Relaxed point defects in Mg4CdTe5 (P3m1)

Each is one defect in a periodic cell, named by the atoms that it adds and removes. Nearby atoms may have rearranged, and its site needn't be the most stable one. Unless it was free, the lattice is the bulk crystal's, which may come from another functional.

Na in place of one Cd atom (Cd7Mg32NaTe40, charge -1), relaxed in r2SCAN+rVV10:
80
Lattice="9.1393 0 0 4.5697 7.9149 0 0 0 37.2344" pbc="T T T"
Mg 0.013 0.009 0.004
Mg 4.582 0.012 0.021
Mg 2.299 3.969 0.009
Mg 6.867 3.969 0.004
Te 4.588 2.657 0.923
Te 9.154 2.65 0.915
Te 6.865 6.606 0.922
Te 11.445 6.608 0.923
Mg 4.561 2.638 3.724
Mg 9.125 2.622 3.709
Mg 6.829 6.574 3.722
Mg 11.426 6.579 3.724
Te 6.849 3.937 4.628
Te 11.401 3.937 4.61
Te 9.122 7.896 4.559
Te 13.697 7.909 4.633
Mg 4.582 0.008 7.355
Mg 11.412 3.954 7.432
Mg 9.159 0.058 7.456
Mg 6.91 3.953 7.451
Te 4.59 2.638 8.238
Te 11.432 6.619 8.244
Te 6.886 6.619 8.266
Te 9.169 2.663 8.433
Mg 4.551 2.583 11.044
Mg 11.379 6.588 11.049
Mg 6.874 6.594 11.071
Mg 9.129 2.621 11.348
Te 2.336 3.973 11.931
Te 6.768 3.966 11.917
Te 4.548 7.817 11.915
Te 9.128 7.895 12.043
Mg 6.801 3.992 14.748
Mg 4.586 7.85 14.746
Mg 2.362 4.001 14.763
Mg 4.586 0.003 14.902
Te 9.156 2.648 15.168
Te 6.859 6.592 15.736
Te 4.585 2.653 15.77
Te 11.454 6.602 15.764
Na 9.235 2.706 18.086
Cd 4.58 2.654 18.666
Cd 6.655 6.482 18.664
Cd 11.471 6.562 18.665
Te 9.091 0.145 19.53
Te 6.938 3.851 19.538
Te 9.077 7.858 19.483
Te 2.301 3.946 19.576
Mg 4.577 0.004 22.243
Mg 0.014 0.023 22.258
Mg 2.331 3.988 22.303
Mg 6.868 3.968 22.267
Te 4.601 2.634 23.224
Te 9.172 2.667 23.217
Te 6.867 6.612 23.206
Te 11.438 6.633 23.219
Cd 4.531 2.592 26.019
Cd 9.1 2.607 25.999
Cd 6.806 6.561 26.002
Cd 11.374 6.568 26.014
Te 6.832 3.939 27.058
Te 11.405 3.942 27.058
Te 9.106 7.889 27.074
Te 13.683 7.901 27.058
Mg 0.02 0.014 29.818
Mg 4.589 0.013 29.834
Mg 2.305 3.972 29.818
Mg 6.875 3.971 29.818
Te 4.593 2.656 30.758
Te 9.163 2.654 30.754
Te 6.874 6.61 30.758
Te 11.448 6.611 30.758
Mg 4.551 2.619 33.531
Mg 9.122 2.621 33.527
Mg 6.836 6.578 33.53
Mg 11.404 6.578 33.531
Te 6.834 3.937 34.452
Te 11.403 3.937 34.455
Te 9.116 7.894 34.464
Te 13.688 7.896 34.451

Na in place of one Cd atom (Cd7Mg32NaTe40, charge +1), relaxed in r2SCAN+rVV10:
80
Lattice="9.1393 0 0 4.5697 7.9149 0 0 0 37.2344" pbc="T T T"
Mg 4.577 0.082 0.021
Mg 6.903 3.961 -0.002
Mg 4.612 7.912 0.031
Te 9.191 2.648 0.871
Te 4.592 2.716 0.891
Te 6.908 6.601 0.882
Te 11.429 6.646 0.864
Mg 9.142 2.631 3.688
Mg 4.561 2.654 3.703
Mg 6.858 6.584 3.696
Mg 11.411 6.6 3.681
Te 4.559 0.008 4.579
Te 6.857 3.945 4.589
Te 11.409 3.966 4.588
Te 4.564 7.901 4.574
Mg 0.018 0.022 7.376
Mg 4.587 0.033 7.378
Mg 6.879 3.98 7.388
Mg 11.438 3.992 7.386
Te 4.587 2.674 8.287
Te 9.165 2.659 8.293
Te 6.877 6.624 8.284
Te 11.443 6.632 8.295
Mg 4.541 2.639 11.071
Mg 9.123 2.628 11.078
Mg 6.835 6.59 11.068
Mg 11.401 6.598 11.081
Te 4.538 0 12.001
Te 6.83 3.947 11.988
Te 11.397 3.958 12.008
Te 13.69 7.903 12.007
Mg 9.156 0.041 14.781
Mg 4.552 0.067 14.771
Mg 6.86 3.995 14.757
Mg 11.419 4.03 14.782
Te 4.569 2.708 15.692
Te 9.145 2.688 15.683
Te 6.868 6.623 15.702
Te 11.414 6.68 15.68
Cd 4.493 2.665 18.486
Cd 9.067 2.652 18.477
Cd 6.807 6.538 18.501
Cd 11.328 6.659 18.472
Te 9.112 0.01 19.47
Te 4.485 0.055 19.544
Te 11.359 4.032 19.473
Te 6.81 3.935 19.605
Mg 9.202 0.171 22.195
Mg 11.35 4.127 22.207
Mg 4.491 0.219 22.298
Mg 7.02 4.01 22.366
Te 11.402 6.835 23.111
Te 4.527 2.908 23.235
Te 9.276 2.693 23.326
Te 6.87 6.67 23.269
Cd 3.501 2.729 25.793
Cd 11.128 6.931 25.846
Na 9.409 1.166 25.909
Cd 7.027 6.159 26.03
Te 4.287 0.307 27.038
Te 7.895 3.633 27.083
Te 10.689 4.375 27.179
Te 4.473 6.37 27.311
Mg 4.535 0.203 29.893
Mg 7.235 3.883 29.881
Mg 4.658 7.589 29.902
Mg 11.416 4.102 30.041
Te 4.706 2.878 30.588
Te 9.394 2.352 30.753
Te 7.049 6.505 30.772
Te 11.339 6.755 30.818
Mg 4.611 2.728 33.454
Mg 9.217 2.528 33.581
Mg 6.925 6.548 33.598
Mg 11.368 6.655 33.643
Te 4.533 0.12 34.43
Te 6.936 3.892 34.403
Te 2.301 3.978 34.382
Te 4.608 7.815 34.448
Mg 11.446 4.004 37.218

Na in place of one Cd atom (Cd17Mg72NaTe90, atomic moments summing to 0.6 μB), relaxed in r2SCAN+rVV10:
180
Lattice="13.709 0 0 6.8545 11.8723 0 0 0 37.2344" pbc="T T T"
Te 4.575 2.644 0.892
Te 9.146 2.646 0.893
Te 13.715 2.648 0.896
Te 6.862 6.6 0.891
Te 11.431 6.604 0.892
Te 16.002 6.603 0.893
Te 9.148 10.558 0.896
Te 13.719 10.56 0.89
Te 18.288 10.559 0.896
Mg 4.556 2.628 3.685
Mg 9.128 2.627 3.686
Mg 13.697 2.628 3.688
Mg 6.842 6.584 3.682
Mg 11.41 6.583 3.685
Mg 15.982 6.583 3.685
Mg 9.126 10.543 3.687
Mg 13.696 10.542 3.682
Mg 18.268 10.543 3.687
Te 6.842 3.947 4.585
Te 11.412 3.945 4.593
Te 15.982 3.946 4.594
Te 9.125 7.904 4.586
Te 13.696 7.904 4.584
Te 18.267 7.903 4.586
Te 11.413 11.861 4.586
Te 15.98 11.859 4.588
Te 20.552 11.863 4.592
Mg 0.006 0.01 7.385
Mg 4.577 0 7.377
Mg 9.141 0.001 7.378
Mg 2.287 3.959 7.389
Mg 6.863 3.964 7.376
Mg 11.436 3.96 7.387
Mg 4.578 7.922 7.377
Mg 9.145 7.92 7.377
Mg 13.713 7.926 7.375
Te 4.582 2.638 8.276
Te 9.143 2.639 8.277
Te 13.714 2.64 8.302
Te 6.861 6.601 8.292
Te 11.431 6.605 8.28
Te 15.998 6.608 8.274
Te 9.146 10.555 8.282
Te 13.712 10.558 8.3
Te 18.281 10.558 8.281
Mg 4.563 2.608 11.064
Mg 9.112 2.615 11.067
Mg 13.688 2.617 11.108
Mg 6.837 6.577 11.085
Mg 11.399 6.586 11.07
Mg 15.977 6.593 11.062
Mg 9.122 10.523 11.071
Mg 13.683 10.531 11.094
Mg 18.248 10.529 11.07
Te 2.291 3.953 11.928
Te 11.382 3.951 11.95
Te 6.832 11.826 11.948
Te 6.834 3.935 11.993
Te 9.12 7.893 12.007
Te 13.688 7.89 12.002
Te 18.26 7.898 11.997
Te 11.396 11.848 12.006
Te 15.969 11.853 11.999
Mg 13.709 0.015 14.74
Mg 11.441 3.949 14.741
Mg 15.984 3.948 14.713
Mg 6.859 3.943 14.786
Mg 9.139 7.909 14.804
Mg 13.696 7.901 14.798
Mg 18.278 7.924 14.79
Mg 11.396 11.85 14.801
Mg 15.989 11.87 14.794
Te 13.719 2.643 15.498
Te 4.561 2.629 15.671
Te 9.145 2.638 15.687
Te 6.845 6.581 15.693
Te 11.415 6.579 15.703
Te 15.997 6.585 15.676
Te 9.111 10.539 15.708
Te 13.698 10.545 15.688
Te 18.279 10.559 15.686
Na 13.787 2.734 18.402
Cd 4.531 2.54 18.482
Cd 9.123 2.592 18.51
Cd 6.793 6.535 18.514
Cd 11.348 6.498 18.535
Cd 15.965 6.579 18.491
Cd 8.966 10.499 18.545
Cd 13.632 10.49 18.509
Cd 18.257 10.565 18.515
Te 6.825 3.903 19.525
Te 9.087 7.868 19.532
Te 13.667 7.859 19.521
Te 18.258 7.921 19.523
Te 11.349 11.802 19.517
Te 15.927 11.826 19.518
Te 13.643 0.013 19.569
Te 11.344 3.924 19.586
Te 2.465 4.037 19.638
Mg 0.013 0.016 22.321
Mg 4.566 0.004 22.314
Mg 9.144 0.011 22.316
Mg 6.875 3.958 22.33
Mg 11.428 3.984 22.339
Mg 4.589 7.947 22.326
Mg 9.142 7.921 22.33
Mg 13.717 7.923 22.321
Mg 2.349 4.003 22.41
Te 4.611 2.626 23.247
Te 9.154 2.641 23.227
Te 13.739 2.671 23.216
Te 6.856 6.597 23.211
Te 11.433 6.622 23.228
Te 16.013 6.651 23.244
Te 9.145 10.559 23.219
Te 13.711 10.563 23.199
Te 18.285 10.58 23.22
Cd 13.695 2.63 26.043
Cd 6.83 6.576 26.04
Cd 9.117 10.535 26.044
Cd 13.688 10.534 26.028
Cd 18.258 10.541 26.044
Cd 4.558 2.607 26.072
Cd 9.118 2.614 26.05
Cd 11.404 6.581 26.051
Cd 15.973 6.595 26.069
Te 11.41 3.945 27.044
Te 15.987 3.952 27.048
Te 9.119 7.9 27.043
Te 15.974 11.853 27.045
Te 20.55 11.868 27.042
Te 6.845 3.947 27.052
Te 13.688 7.91 27.054
Te 18.271 7.91 27.051
Te 11.412 11.844 27.053
Mg 0.015 0.014 29.833
Mg 4.583 0.009 29.843
Mg 9.153 0.011 29.837
Mg 2.299 3.972 29.841
Mg 6.87 3.972 29.844
Mg 11.439 3.969 29.836
Mg 4.585 7.93 29.843
Mg 9.152 7.927 29.835
Mg 13.721 7.931 29.845
Te 9.155 2.649 30.735
Te 4.584 2.65 30.734
Te 13.724 2.65 30.735
Te 6.868 6.61 30.739
Te 11.436 6.607 30.735
Te 16.007 6.611 30.737
Te 9.151 10.564 30.736
Te 13.724 10.567 30.742
Te 18.295 10.569 30.735
Mg 4.559 2.628 33.527
Mg 9.128 2.627 33.527
Mg 13.698 2.628 33.527
Mg 6.843 6.587 33.53
Mg 11.412 6.585 33.527
Mg 15.982 6.585 33.528
Mg 9.127 10.543 33.528
Mg 13.698 10.543 33.531
Mg 18.269 10.545 33.527
Te 6.843 3.947 34.431
Te 11.413 3.947 34.431
Te 15.982 3.946 34.431
Te 9.129 7.906 34.431
Te 13.697 7.904 34.431
Te 18.266 7.906 34.431
Te 11.412 11.862 34.431
Te 15.984 11.862 34.433
Te 20.554 11.864 34.435
Mg 0.009 0.008 37.227
Mg 4.577 0.005 37.223
Mg 9.15 0.007 37.224
Mg 2.291 3.965 37.223
Mg 6.86 3.962 37.222
Mg 11.431 3.966 37.223
Mg 4.578 7.922 37.223
Mg 9.146 7.922 37.223
Mg 13.717 7.921 37.223
